Relaxed point defects in Cu2Al2TeSe3 (C2)

Each is one defect in a periodic cell, named by the atoms that it adds and removes. Nearby atoms may have rearranged, and its site needn't be the most stable one. Unless it was free, the lattice is the bulk crystal's, which may come from another functional.

One Se vacancy (Al16Cu16Se23Te8), relaxed in r2SCANh:
63
Lattice="-5.0656 0 10.2542 -12.5616 0 0.0225 2.5328 -11.4178 -5.1271" pbc="T T T"
Se -1.328 -9.926 -3.767
Al -3.229 -11.265 -3.062
Al -9.406 -8.596 -2.979
Se 1.28 -7.09 -2.591
Se -5.187 -9.95 -2.495
Al -7.286 -11.152 -1.961
Al -0.615 -8.441 -1.992
Al -6.956 -5.605 -1.976
Cu -9.659 -10.4 -1.287
Se -2.498 -7.098 -1.292
Se -8.786 -4.204 -1.282
Cu -4.314 -8.625 -0.651
Cu -10.617 -5.703 -0.695
Cu -4.326 -2.87 -0.64
Te -12.208 -9.994 -0.103
Te -6.289 -7.127 0.03
Te -0.032 -4.245 -0.006
Te -6.304 -1.4 0.063
Cu -1.76 -11.388 0.611
Cu -1.998 -5.729 0.684
Cu -8.295 -2.858 0.718
Cu -2.035 -0.039 0.697
Cu -8.192 -8.291 1.189
Se -3.696 -9.946 1.316
Se -3.792 -4.199 1.35
Se -10.129 -6.973 1.365
Se -10.12 -1.352 1.364
Al -5.608 -11.303 1.971
Al -11.904 -8.478 2.012
Al -5.66 -5.57 2.033
Al -11.986 -2.717 2.026
Se -7.533 -10.001 2.64
Se -13.813 -7.119 2.57
Se -7.561 -4.207 2.609
Se -13.804 -1.297 2.646
Al -3.163 -8.444 3.137
Al -3.145 -2.675 3.137
Al -9.482 -11.346 3.166
Al -9.482 -5.527 3.197
Se -11.311 -9.922 3.846
Se -5.029 -7.068 3.82
Se -5.035 -1.323 3.842
Se -11.357 -4.189 3.862
Cu -6.852 -8.566 4.495
Cu -13.145 -5.767 4.495
Cu -6.883 -2.802 4.49
Te -2.58 -9.978 5.145
Te -2.54 -4.241 5.128
Te -8.914 -1.324 5.089
Te -8.846 -7.105 5.156
Cu -4.538 -5.692 5.809
Cu -10.825 -8.575 5.852
Cu -10.819 -2.848 5.873
Se -6.36 -4.189 6.443
Se -12.678 -7.129 6.523
Se -12.625 -1.316 6.457
Al -8.197 -5.599 7.162
Al -14.433 -2.716 7.152
Se -10.107 -4.249 7.73
Se -16.345 -1.362 7.702
Al -5.698 -2.709 8.248
Se -7.577 -1.361 8.921
Cu -15.684 -0.017 9.624
